Relaxed crystal structures

HgF2 (I41/amd), relaxed in r2SCAN:
{"group": "I4_1/amd", "origin": 1, "cell": {"a": 4.462, "c": 11.517}, "sites": [["Hg", "4a", 0, 0, 0], ["F", "8e", 0, 0, 0.2009]]}

HgF2 (P63/mmc), relaxed in r2SCAN:
{"group": "P6_3/mmc", "cell": {"a": 3.877, "c": 5.856}, "sites": [["Hg", "2c", "1/3", "2/3", 0.25], ["F", "2a", 0, 0, 0], ["F", "2d", "1/3", "2/3", 0.75]]}

HgF2 (Pmm2), relaxed in r2SCAN:
{"group": "Pmm2", "cell": {"a": 3.742, "b": 12.097, "c": 5.781}, "sites": [["Hg", "1a", 0, 0, 0], ["Hg", "2h", 0.5, 0.1443, 0.4995], ["Hg", "2g", 0, 0.3295, 0.0273], ["Hg", "1d", 0.5, 0.5, 0.4925], ["F", "1a", 0, 0, 0.523], ["F", "1c", 0.5, 0, 0.2258], ["F", "1c", 0.5, 0, 0.7962], ["F", "2g", 0, 0.1714, 0.2254], ["F", "2g", 0, 0.205, 0.7243], ["F", "2h", 0.5, 0.3343, 0.3169], ["F", "2h", 0.5, 0.3874, 0.8101], ["F", "1b", 0, 0.5, 0.2187]]}

HgF2 (P-6m2), relaxed in r2SCAN:
{"group": "P-6m2", "cell": {"a": 3.942, "c": 14.01}, "sites": [["Hg", "1a", 0, 0, 0], ["Hg", "2h", "1/3", "2/3", 0.2545], ["Hg", "1f", "2/3", "1/3", 0.5], ["F", "1e", "2/3", "1/3", 0], ["F", "2h", "1/3", "2/3", 0.0997], ["F", "2g", 0, 0, 0.2416], ["F", "2i", "2/3", "1/3", 0.3484], ["F", "1d", "1/3", "2/3", 0.5]]}

HgF2 (I-4m2), relaxed in r2SCAN:
{"group": "I-4m2", "cell": {"a": 4.145, "c": 26.522}, "sites": [["Hg", "2a", 0, 0, 0], ["Hg", "4e", 0, 0, 0.4074], ["Hg", "4e", 0, 0, 0.1972], ["F", "2b", 0, 0, 0.5], ["F", "4f", 0, 0.5, 0.0498], ["F", "4f", 0, 0.5, 0.9314], ["F", "4f", 0, 0.5, 0.1487], ["F", "4f", 0, 0.5, 0.8158], ["F", "2c", 0, 0.5, 0.25]]}

HgF2 (P-6m2), relaxed in r2SCAN:
{"group": "P-6m2", "cell": {"a": 3.926, "c": 20.854}, "sites": [["Hg", "1a", 0, 0, 0], ["Hg", "2h", "1/3", "2/3", 0.1704], ["Hg", "2i", "2/3", "1/3", 0.3356], ["Hg", "1b", 0, 0, 0.5], ["F", "1e", "2/3", "1/3", 0], ["F", "2h", "1/3", "2/3", 0.0649], ["F", "2g", 0, 0, 0.1559], ["F", "2i", "2/3", "1/3", 0.2299], ["F", "2h", "1/3", "2/3", 0.3221], ["F", "2g", 0, 0, 0.3966], ["F", "1f", "2/3", "1/3", 0.5]]}
